Relaxed point defects in La2Nb3Si4 (Pnma)

Each is one defect in a periodic cell, named by the atoms that it adds and removes. Nearby atoms may have rearranged, and its site needn't be the most stable one. Unless it was free, the lattice is the bulk crystal's, which may come from another functional.

One La vacancy (La15Nb24Si32), relaxed in r2SCAN:
71
Lattice="-7.0434 0 7.3957 0 0 14.7915 0 13.6572 29.583" pbc="T T T"
Si -1.014 0.649 3.923
Si -4.678 0.626 7.143
La -3.501 1.33 9.832
Nb -1.111 3.405 11.251
Si -1.081 0.626 11.411
Si -3.802 3.414 12.068
Nb -5.898 1.754 12.436
Nb -2.383 1.721 13.513
Nb -2.35 5.06 13.502
Si -0.259 3.341 13.853
Si -4.626 0.593 14.497
Nb -4.616 3.4 14.662
Si -2.008 3.355 15.557
La -6.992 1.327 16.057
La -3.423 1.316 17.225
La -3.44 5.474 17.223
Si -5.606 3.401 17.747
Nb -1.098 3.399 18.641
Si -1.07 6.221 18.798
Si -3.785 3.42 19.463
Nb -5.861 1.736 19.799
Nb -5.901 5.069 19.818
Nb -2.379 1.739 20.87
Nb -2.362 5.1 20.869
La -0.063 8.16 20.934
Si -0.283 3.419 21.224
Si -4.596 6.207 21.875
Nb -4.655 3.368 22.043
Si -2.446 7.441 22.499
Si -2.108 3.409 22.92
La -6.974 5.492 23.442
Nb -4.681 8.576 23.5
La -3.481 5.478 24.633
Nb -1.151 8.575 24.575
Si -5.637 3.359 25.142
Si -5.965 7.443 25.581
Si -1.082 6.197 26.194
Si -1.422 10.269 26.651
La -3.576 8.152 27.138
Nb -5.895 5.085 27.211
La -0.058 8.154 28.328
La -0.069 12.425 28.422
Si -4.954 10.246 28.838
Si -4.591 6.205 29.278
Nb -2.409 10.246 29.708
Si -2.443 7.438 29.888
Si -6.779 10.246 30.554
La -6.985 5.495 30.837
Nb -4.669 8.575 30.902
Nb -4.703 11.911 30.909
Nb -1.143 8.583 31.95
Nb -1.139 11.959 31.936
Si -3.24 10.259 32.3
Si -5.963 7.433 32.974
Nb -5.932 10.249 33.148
Si -1.423 10.259 33.997
La -3.578 8.159 34.529
La -3.583 12.356 34.533
La -0.062 12.341 35.7
Si -4.959 10.255 36.217
Nb -2.412 10.254 37.121
Si -2.452 13.07 37.273
Si -6.764 10.249 37.943
Nb -4.657 11.905 38.292
Nb -1.161 11.92 39.361
Si -3.245 10.237 39.709
Si -5.983 13.126 40.272
Nb -5.931 10.246 40.524
La -3.615 12.34 41.893
Si -2.54 13.006 44.657
Si -5.984 13.046 47.787

One Nb vacancy (La16Nb23Si32), relaxed in r2SCAN:
71
Lattice="-7.0434 0 7.3957 0 0 14.7915 0 13.6572 29.583" pbc="T T T"
Si -1.077 0.623 3.991
Si -4.603 0.451 7.044
La -3.494 1.359 9.818
Nb -1.163 3.414 11.213
Si -1.1 0.622 11.407
Si -3.822 3.414 12.09
Nb -5.905 1.723 12.464
Nb -2.409 1.735 13.487
Si -0.37 3.414 13.748
Si -4.614 0.596 14.519
Nb -4.649 3.414 14.68
Si -2.101 3.414 15.542
La -7.007 1.324 16.056
La -3.481 1.334 17.249
La -3.481 5.495 17.249
Si -5.658 3.414 17.769
Nb -1.142 3.414 18.665
Si -1.077 6.206 18.782
Si -3.843 3.414 19.498
Nb -5.906 1.748 19.847
Nb -5.906 5.08 19.847
Nb -2.433 1.753 20.873
Nb -2.433 5.076 20.873
La -0.064 8.15 20.938
Si -0.28 3.414 21.23
Si -4.603 6.378 21.836
Si -2.448 7.451 22.492
Si -2.08 3.414 22.849
La -6.933 1.385 23.434
La -6.933 5.443 23.434
Nb -4.672 8.566 23.497
La -3.494 5.47 24.61
Nb -1.156 8.573 24.571
Si -5.658 3.414 25.289
Si -5.966 7.426 25.576
Si -1.1 6.207 26.199
Si -1.43 10.243 26.631
La -3.589 8.15 27.147
Nb -5.905 5.105 27.256
Nb -2.409 5.094 28.278
La -0.07 8.16 28.335
La -0.07 12.326 28.335
Si -4.949 10.243 28.85
Si -4.614 6.233 29.31
Nb -2.405 10.243 29.726
Si -2.441 7.424 29.903
Si -6.762 10.243 30.565
La -7.007 5.505 30.848
Nb -4.673 8.567 30.906
Nb -4.673 11.919 30.906
Nb -1.138 8.565 31.957
Nb -1.138 11.921 31.957
Si -3.235 10.243 32.295
Si -5.971 7.435 32.976
Nb -5.928 10.243 33.149
Si -1.402 10.243 34.007
La -3.557 8.184 34.504
La -3.557 12.302 34.504
La -0.064 12.336 35.729
Si -4.94 10.243 36.229
Nb -2.396 10.243 37.124
Si -2.448 13.035 37.284
Si -6.759 10.243 37.945
Nb -4.672 11.92 38.289
Nb -1.156 11.913 39.363
Si -3.247 10.243 39.706
Si -5.966 13.06 40.367
Nb -5.924 10.243 40.527
La -3.589 12.335 41.938
Si -2.441 13.062 44.694
Si -5.971 13.051 47.767

One Si vacancy (La16Nb24Si31, net moment 0.8 μB), relaxed in r2SCAN:
71
Lattice="-7.0434 0 7.3957 0 0 14.7915 0 13.6572 29.583" pbc="T T T"
Si -1.027 0.636 3.99
Si -4.595 0.614 7.057
La -3.58 1.423 9.847
Nb -1.141 3.414 11.222
Si -1.13 0.62 11.377
Si -3.799 3.414 12.145
Nb -5.883 1.797 12.489
Nb -2.346 1.735 13.488
Si -0.268 3.414 13.8
Si -4.594 0.62 14.492
Nb -4.649 3.414 14.721
Si -2.076 3.414 15.53
La -7.008 1.318 16.049
La -3.442 1.322 17.232
La -3.442 5.506 17.232
Si -5.621 3.414 17.699
Nb -1.099 3.414 18.682
Si -1.027 6.193 18.782
Si -3.789 3.414 19.415
Nb -5.902 1.74 19.764
Nb -5.902 5.088 19.764
Nb -2.367 1.744 20.844
Nb -2.367 5.084 20.844
La -0.058 8.145 20.941
Si -0.296 3.414 21.249
Si -4.595 6.215 21.849
Nb -4.63 3.414 21.924
Si -2.453 7.412 22.507
Si -2.131 3.414 22.92
La -6.952 1.345 23.417
La -6.952 5.484 23.417
Nb -4.676 8.56 23.508
La -3.58 5.406 24.638
Nb -1.162 8.567 24.562
Si -5.96 7.422 25.583
Si -1.13 6.209 26.168
Si -1.422 10.243 26.622
La -3.574 8.145 27.136
Nb -5.883 5.032 27.28
Nb -2.346 5.094 28.28
La -0.054 8.151 28.318
La -0.054 12.335 28.318
Si -4.941 10.243 28.837
Si -4.594 6.209 29.284
Nb -2.394 10.243 29.72
Si -2.425 7.442 29.893
Si -6.765 10.243 30.555
La -7.008 5.511 30.84
Nb -4.664 8.574 30.899
Nb -4.664 11.912 30.899
Nb -1.129 8.564 31.96
Nb -1.129 11.922 31.96
Si -3.224 10.243 32.301
Si -5.966 7.441 32.964
Nb -5.921 10.243 33.132
Si -1.412 10.243 34.024
La -3.572 8.156 34.523
La -3.572 12.33 34.523
La -0.058 12.34 35.733
Si -4.937 10.243 36.237
Nb -2.4 10.243 37.122
Si -2.453 13.074 37.298
Si -6.76 10.243 37.941
Nb -4.676 11.926 38.299
Nb -1.162 11.919 39.353
Si -3.248 10.243 39.704
Si -5.96 13.064 40.375
Nb -5.917 10.243 40.533
La -3.574 12.34 41.927
Si -2.425 13.043 44.684
Si -5.966 13.045 47.756
